Relaxed structures: Fd-3m La2Zr2O7(110) on F-43m ErNiSb(110)

1 cell of La2Zr2O7(110) on 3 of ErNiSb(110), with [1-10] along [1-1-2]; the film is strained by +0.4% and +0.4% in the plane and −0.1% along its normal. The learned potential PET-MAD placed the film on the substrate, for up to three pairs of terminations. DFT then relaxed up to 6 Å on each side of the interface, with the rest of the substrate held and the rest of the film rigid, and the same atoms of each slab alone.

The interface (30 Er, 20 La, 30 Ni, 70 O, 30 Sb and 20 Zr atoms), relaxed in r2SCAN+rVV10:
200
Lattice="4.4206 6.2516 0 -8.8411 6.2516 0 0 0 56" pbc="T T F"
Er -2.213 3.178 7.133
Er 2.207 3.178 7.133
Sb -6.631 6.313 7.078
Sb -2.211 6.313 7.078
Sb 2.21 6.313 7.078
Er -2.213 9.43 7.133
Ni -0.004 1.495 7.33
Ni -4.424 7.746 7.33
Ni -0.004 7.746 7.33
Er 0 0.001 9.404
Sb -4.423 3.139 9.38
Sb -0.002 3.139 9.38
Ni -2.211 4.662 9.399
Ni 2.21 4.663 9.399
Er -4.42 6.253 9.404
Er 0 6.253 9.404
Sb -4.423 9.39 9.38
Ni -2.211 10.914 9.399
Ni 0 1.563 11.643
Er -2.21 3.126 11.643
Er 2.21 3.126 11.643
Sb -6.631 6.252 11.643
Sb -2.21 6.252 11.643
Sb 2.21 6.252 11.643
Ni -4.421 7.814 11.643
Ni 0 7.815 11.643
Er -2.21 9.377 11.643
Er 0 0 13.854
Sb -4.421 3.126 13.854
Sb 0 3.126 13.854
Ni -6.631 4.689 13.854
Ni -2.21 4.689 13.854
Ni 2.21 4.689 13.854
Er -4.421 6.252 13.854
Er 0 6.252 13.854
Sb -4.421 9.377 13.854
Ni 0 1.563 16.064
Er -2.21 3.126 16.064
Er 2.21 3.126 16.064
Sb -6.631 6.252 16.064
Sb -2.21 6.252 16.064
Sb 2.21 6.252 16.064
Ni -4.421 7.814 16.064
Ni 0 7.815 16.064
Er -2.21 9.377 16.064
Er 0 0 18.274
Sb -4.421 3.126 18.274
Sb 0 3.126 18.274
Ni -6.631 4.689 18.274
Ni -2.21 4.689 18.274
Ni 2.21 4.689 18.274
Er -4.421 6.252 18.274
Er 0 6.252 18.274
Sb -4.421 9.377 18.274
Ni 0 1.563 20.485
Er -2.21 3.126 20.485
Er 2.21 3.126 20.485
Sb -6.631 6.252 20.485
Sb -2.21 6.252 20.485
Sb 2.21 6.252 20.485
Ni -4.421 7.814 20.485
Ni 0 7.815 20.485
Er -2.21 9.377 20.485
Sb 0.004 3.129 22.677
Ni -6.627 4.689 22.707
Ni -2.226 4.698 22.674
Ni 2.214 4.702 22.664
Er -8.828 6.253 22.669
Er -4.431 6.258 22.722
Er -0.012 6.253 22.689
Sb -4.396 9.38 22.684
Sb -0.032 9.382 22.694
Ni -0.008 1.562 24.816
Sb 2.224 6.238 24.826
Er -2.275 3.116 24.855
Sb -2.211 6.298 24.944
Ni -4.409 7.775 24.926
Ni -0.014 7.763 24.889
Er -6.546 9.395 24.867
Sb -6.682 6.301 24.963
Er -2.226 9.412 24.977
Sb 0.027 3.268 26.784
Ni -2.264 4.673 26.926
Ni -2.247 10.938 26.983
Ni 2.202 4.647 27.101
Er -4.446 6.301 27.113
Er -0.006 6.379 27.245
Er -0.115 0.179 27.283
Sb -4.435 3.238 27.262
Sb -4.465 9.457 27.357
O 2.102 6.488 27.817
O -0.171 0.687 29.445
La -0.481 3.415 29.716
Zr 2.197 6.514 29.785
O 0.12 5.973 29.859
O -2.415 2.158 30.276
O -2.054 4.697 31.182
La -5.424 9.308 31.203
O 1.019 2.668 31.42
La -7.781 6.394 31.444
O 2.806 5.642 31.523
Zr -1.101 6.489 31.529
O -5.38 6.963 31.461
O -0.777 8.492 31.479
O -3.485 10.38 31.556
Zr -3.455 3.259 31.66
O 0.107 5.881 32.975
O -2.499 6.973 32.996
O -2.462 2.304 33.1
O -4.388 4.347 33.1
Zr -4.552 6.462 33.296
La -2.331 9.56 33.311
Zr 2.186 6.378 33.4
La 0.108 3.235 33.465
O -0.269 0.703 33.666
O -6.52 5.941 33.748
O -4.742 8.512 33.66
O 2.228 4.425 33.897
O 1.424 2.231 35.28
La -3.393 3.289 35.282
O -1.183 4.074 35.282
O -3.787 5.903 35.282
Zr -7.813 6.415 35.282
La -1.183 6.415 35.282
O 1.421 6.926 35.281
O -1.18 8.757 35.282
Zr -5.602 9.541 35.282
O -3.784 10.598 35.286
O -0.27 0.68 36.86
O 2.326 4.34 36.86
O -6.515 5.901 36.858
O -4.691 8.491 36.862
La -0.077 3.289 37.185
Zr -4.498 6.417 37.186
Zr 2.134 6.415 37.185
La -2.286 9.541 37.186
O -2.482 2.239 37.511
O -4.299 4.344 37.512
O 0.115 5.9 37.512
O -2.48 6.932 37.512
O 1.03 2.505 39.089
Zr -3.392 3.29 39.089
O -1.574 4.346 39.093
O 2.844 5.903 39.09
La -7.814 6.415 39.089
Zr -1.183 6.415 39.089
O -5.21 6.926 39.088
O -0.787 8.483 39.087
La -5.603 9.541 39.089
O -3.393 10.326 39.09
O -2.481 2.239 40.669
O -4.305 4.34 40.667
O 0.116 5.901 40.665
O -2.48 6.932 40.668
La -0.076 3.29 40.993
Zr -4.497 6.415 40.992
Zr 2.133 6.417 40.993
La -2.287 9.54 40.992
O -0.269 0.681 41.32
O 2.331 4.344 41.32
O -6.516 5.9 41.319
O -4.692 8.49 41.318
O 1.424 2.231 42.895
La -3.393 3.289 42.896
O -1.183 4.074 42.897
O -3.787 5.903 42.897
Zr -7.813 6.415 42.896
La -1.183 6.415 42.897
O 1.421 6.926 42.896
O -1.18 8.757 42.896
Zr -5.602 9.541 42.897
O -3.784 10.598 42.9
O -6.508 5.904 44.428
O -4.687 8.481 44.431
O -0.267 0.706 44.453
O 2.297 4.333 44.455
La 0.021 3.217 44.703
Zr 2.204 6.367 44.706
Zr -4.566 6.461 44.933
La -2.281 9.541 44.952
O -2.433 2.229 45.075
O 0.139 5.871 45.072
O -4.302 4.375 45.257
O -2.508 6.913 45.251
Zr -3.309 3.118 46.602
O 2.85 5.914 46.616
Zr -0.996 6.398 46.596
O -3.52 10.413 46.627
O 0.84 2.641 46.733
O -5.473 7.106 46.696
O -0.693 8.416 46.652
La -7.801 6.433 46.77
La -5.614 9.524 46.76
O -1.688 4.432 46.861
O -2.529 2.169 48.22
O 0.16 5.972 48.215
Zr 2.287 6.313 48.445
La -0.205 3.407 48.536
O -0.24 0.797 48.77
O 2.205 4.274 48.762

The strained slab of Fd-3m La2Zr2O7(110) alone (20 La, 70 O and 20 Zr atoms), relaxed in r2SCAN+rVV10:
110
Lattice="4.4206 6.2516 0 -8.8411 6.2516 0 0 0 33.6" pbc="T T F"
O -0.295 0.926 7.129
O 2.147 4.382 7.13
La -0.242 3.481 7.351
Zr 2.242 6.413 7.438
O -2.579 2.283 7.663
O 0.108 6.082 7.665
O -1.728 4.53 9.024
La -7.836 6.532 9.126
La -5.65 9.622 9.128
O 0.829 2.722 9.162
O -5.5 7.197 9.185
O -0.744 8.522 9.234
O -3.547 10.506 9.228
Zr -3.361 3.228 9.282
O 2.805 6.015 9.264
Zr -1.044 6.503 9.284
O -4.348 4.477 10.634
O -2.55 7.016 10.639
O -2.471 2.336 10.803
O 0.094 5.963 10.806
La -2.333 9.646 10.944
Zr -4.603 6.562 10.955
La -0.034 3.334 11.173
Zr 2.158 6.472 11.178
O -0.312 0.8 11.431
O 2.262 4.44 11.43
O -6.559 6.002 11.443
O -4.724 8.593 11.442
O 1.38 2.335 12.99
La -3.436 3.393 12.991
O -1.226 4.178 12.992
O -3.83 6.007 12.992
Zr -7.857 6.519 12.991
La -1.226 6.519 12.992
O 1.377 7.03 12.991
O -1.224 8.86 12.991
Zr -5.645 9.645 12.992
O -3.828 10.702 12.995
O -0.313 0.784 14.57
O 2.283 4.444 14.569
O -6.558 6.005 14.568
O -4.734 8.595 14.572
La -0.12 3.393 14.894
Zr -4.542 6.521 14.895
Zr 2.09 6.519 14.895
La -2.329 9.645 14.895
O -2.525 2.343 15.22
O -4.343 4.448 15.222
O 0.072 6.004 15.221
O -2.523 7.036 15.222
O 0.987 2.609 16.799
Zr -3.435 3.394 16.799
O -1.617 4.45 16.802
O 2.801 6.007 16.799
La -7.857 6.519 16.799
Zr -1.226 6.519 16.798
O -5.253 7.03 16.798
O -0.83 8.587 16.797
La -5.646 9.645 16.798
O -3.436 10.43 16.799
O -2.524 2.343 18.379
O -4.348 4.444 18.377
O 0.073 6.005 18.375
O -2.523 7.035 18.377
La -0.119 3.393 18.702
Zr -4.541 6.519 18.702
Zr 2.089 6.521 18.702
La -2.33 9.644 18.701
O -0.312 0.785 19.029
O 2.288 4.448 19.029
O -6.559 6.004 19.028
O -4.736 8.594 19.027
O 1.38 2.335 20.604
La -3.436 3.393 20.605
O -1.226 4.178 20.606
O -3.83 6.007 20.606
Zr -7.857 6.519 20.606
La -1.226 6.519 20.606
O 1.377 7.03 20.605
O -1.224 8.86 20.606
Zr -5.645 9.645 20.606
O -3.828 10.702 20.61
O -6.551 6.008 22.138
O -4.73 8.585 22.14
O -0.31 0.81 22.163
O 2.254 4.437 22.165
La -0.023 3.321 22.412
Zr 2.161 6.471 22.415
Zr -4.609 6.565 22.642
La -2.324 9.645 22.661
O -2.476 2.333 22.785
O 0.095 5.975 22.782
O -4.346 4.479 22.966
O -2.551 7.017 22.961
Zr -3.352 3.222 24.311
O 2.807 6.018 24.326
Zr -1.039 6.502 24.306
O -3.563 10.517 24.337
O 0.796 2.744 24.443
O -5.516 7.21 24.406
O -0.736 8.52 24.361
La -7.845 6.536 24.48
La -5.657 9.628 24.469
O -1.732 4.536 24.57
O -2.573 2.273 25.929
O 0.116 6.076 25.925
La -0.248 3.511 26.246
Zr 2.243 6.417 26.154
O -0.283 0.901 26.479
O 2.162 4.378 26.472
